Relaxed point defects in MgP2 (Pna21)

Each is one defect in a periodic cell, named by the atoms that it adds and removes. Nearby atoms may have rearranged, and its site needn't be the most stable one. Unless it was free, the lattice is the bulk crystal's, which may come from another functional.

One P vacancy (Mg16P31, charge -3), loosely relaxed in r2SCAN:
47
Lattice="0 10.7454 0 -9.8448 5.3727 0 0 5.3727 10.4855" pbc="T T T"
Mg -8.431 6.125 0.111
Mg -3.387 7.472 0.078
Mg -8.529 11.263 0.186
P -9.799 14.779 0.728
P -4.933 4.183 0.765
P -4.872 9.497 0.813
Mg -0.763 4.236 1.803
P -3.529 5.498 1.769
P -3.759 11.075 1.801
P -8.627 13.281 1.762
P -8.605 7.835 1.951
Mg -6.399 14.045 2.645
Mg -6.321 8.474 2.7
Mg -1.452 10.2 2.664
P -0.098 6.693 3.035
P -4.728 6.532 3.381
P -5.028 11.973 3.403
P -9.837 17.516 3.447
P -1.24 2.985 4.273
P -1.124 8.292 4.382
P -6.16 10.447 4.446
P -6.038 15.895 4.426
Mg -8.554 11.294 5.083
Mg -3.466 12.939 5.211
Mg -3.374 7.542 5.302
Mg -8.352 16.665 5.286
P -0.089 3.939 5.916
P -9.749 14.648 5.994
P -4.889 9.543 6.052
P -4.897 14.918 6.06
P -3.711 11.08 7.026
P -8.698 18.584 6.989
P -8.701 13.071 7.077
P -3.795 16.45 7.152
Mg -1.462 4.896 7.885
Mg -6.467 8.669 7.911
Mg -1.437 10.202 7.868
Mg -6.438 13.943 7.891
P -0.016 12.236 8.625
P -0.145 6.919 8.726
P -4.918 12.018 8.656
P -5.165 17.304 8.679
P -1.373 8.492 9.694
P -6.161 10.566 9.677
P -1.179 13.762 9.66
P -6.24 15.748 9.759
Mg -3.571 7.565 10.405

One P vacancy (Mg16P31, charge -2, atomic moments summing to 0.3 μB), relaxed in r2SCAN:
47
Lattice="0 10.7454 0 -9.8448 5.3727 0 0 5.3727 10.4855" pbc="T T T"
Mg -8.435 6.155 0.119
Mg -3.391 7.465 0.061
Mg -8.507 11.255 0.103
P -9.755 14.729 0.72
P -4.944 4.175 0.754
P -4.849 9.497 0.805
P -3.538 5.487 1.758
P -3.734 11.071 1.79
P -8.633 13.207 1.785
Mg -0.875 4.256 1.895
P -8.609 7.927 1.928
Mg -1.422 10.232 2.616
Mg -6.389 14.007 2.641
Mg -6.304 8.476 2.69
P -0.12 6.752 3.173
P -4.73 6.52 3.363
P -5 11.959 3.398
P -9.816 17.565 3.408
P -1.238 2.971 4.3
P -1.168 8.311 4.371
P -6.143 10.44 4.442
P -6.041 15.885 4.406
Mg -8.505 11.287 5.149
Mg -3.471 12.929 5.221
Mg -8.349 16.665 5.25
Mg -3.408 7.515 5.306
P -0.065 3.929 5.932
P -4.881 9.541 6.047
P -9.757 14.626 5.961
P -4.914 14.905 6.044
P -3.716 11.08 7.032
P -8.688 18.572 6.988
P -8.73 13.083 7.112
P -3.803 16.42 7.141
Mg -1.457 10.196 7.846
Mg -1.462 4.9 7.891
Mg -6.453 8.667 7.909
Mg -6.441 13.937 7.887
P -0.028 12.231 8.601
P -4.93 12.011 8.65
P -5.145 17.298 8.673
P -0.186 6.953 8.758
P -1.36 8.561 9.734
P -6.177 10.569 9.683
P -1.167 13.755 9.658
P -6.217 15.742 9.754
Mg -3.554 7.578 10.399
